Relaxed structures: Fd-3m LaNi2(110) on R-3c LaCuO3(01-12)

3 cells of LaNi2(110) on 4 of LaCuO3(01-12), with [1-10] along [01-1-1]; the film is strained by +5.0% and +0.2% in the plane and −2.5% along its normal. The learned potential PET-MAD placed the film on the substrate, for up to three pairs of terminations. DFT then relaxed up to 6 Å on each side of the interface, with the rest of the substrate held and the rest of the film rigid, and the same atoms of each slab alone.

The strained slab of Fd-3m LaNi2(110) alone (30 La and 60 Ni atoms), relaxed in r2SCAN+rVV10:
90
Lattice="5.4009 0 0 0 21.8783 0 0 0 25.6" pbc="T T F"
La 0.807 0.883 6.632
La 0.892 14.476 6.679
Ni 4.024 15.687 6.714
La 0.757 6.789 7.103
La 3.045 11.21 8.049
Ni 1.011 3.628 8.074
Ni 3.897 21.646 8.244
Ni 3.996 14.043 8.305
La 3.674 4.073 8.375
Ni 4.064 7.279 8.387
Ni 5.334 9.327 8.415
La 3.998 18.443 8.374
Ni 2.419 1.509 8.541
Ni 2.207 8.578 8.504
Ni 2.524 15.936 8.537
Ni 0.017 16.099 8.632
Ni 5.28 1.565 8.784
Ni 0.128 11.815 8.841
Ni 1.379 10.085 10.112
Ni 1.412 17.286 10.117
La 1.389 21.132 10.147
Ni 1.373 2.763 10.235
Ni 4.214 5.979 10.238
Ni 4.126 20.52 10.196
Ni 4.097 13.075 10.291
La 1.409 14.009 10.414
La 1.492 6.797 10.682
La 4.188 8.997 10.926
La 4.081 16.059 11.129
La 4.039 1.493 11.211
Ni 0.038 18.834 11.316
Ni 2.812 18.834 11.303
Ni 0.046 4.314 11.41
Ni 2.828 4.305 11.378
Ni 0.1 11.596 11.4
Ni 2.736 11.554 11.419
Ni 1.448 9.714 12.508
Ni 1.422 17.055 12.507
Ni 1.429 2.466 12.559
Ni 4.122 6.249 12.566
Ni 4.119 13.502 12.584
Ni 4.126 20.767 12.552
Ni 0.088 0.731 13.719
Ni 2.782 0.742 13.719
La 4.138 3.515 13.718
La 1.434 5.247 13.721
Ni 0.088 8.024 13.719
Ni 2.782 8.035 13.719
La 4.138 10.808 13.718
La 1.434 12.54 13.721
Ni 0.088 15.317 13.719
Ni 2.782 15.328 13.719
La 4.138 18.101 13.718
La 1.434 19.832 13.721
Ni 1.44 2.614 14.981
Ni 4.139 6.151 14.982
Ni 1.44 9.906 14.981
Ni 4.139 13.444 14.982
Ni 1.44 17.199 14.981
Ni 4.139 20.736 14.982
La 4.144 1.621 16.101
La 1.446 7.138 16.102
La 4.144 8.914 16.101
La 1.446 14.431 16.102
La 4.144 16.207 16.101
La 1.446 21.724 16.102
Ni 0.089 4.385 16.364
Ni 2.789 4.381 16.363
Ni 0.089 11.677 16.364
Ni 2.789 11.674 16.363
Ni 0.089 18.97 16.364
Ni 2.789 18.966 16.363
Ni 1.441 2.662 17.519
Ni 4.142 6.099 17.523
Ni 1.441 9.955 17.519
Ni 4.142 13.392 17.523
Ni 1.441 17.248 17.519
Ni 4.142 20.685 17.523
Ni 0.092 0.728 18.384
Ni 2.788 0.734 18.386
Ni 0.092 8.021 18.384
Ni 2.788 8.027 18.386
Ni 0.092 15.313 18.384
Ni 2.788 15.32 18.386
La 4.145 3.212 18.844
La 4.145 10.504 18.844
La 4.145 17.797 18.844
La 1.447 5.562 18.861
La 1.447 12.855 18.861
La 1.447 20.148 18.861
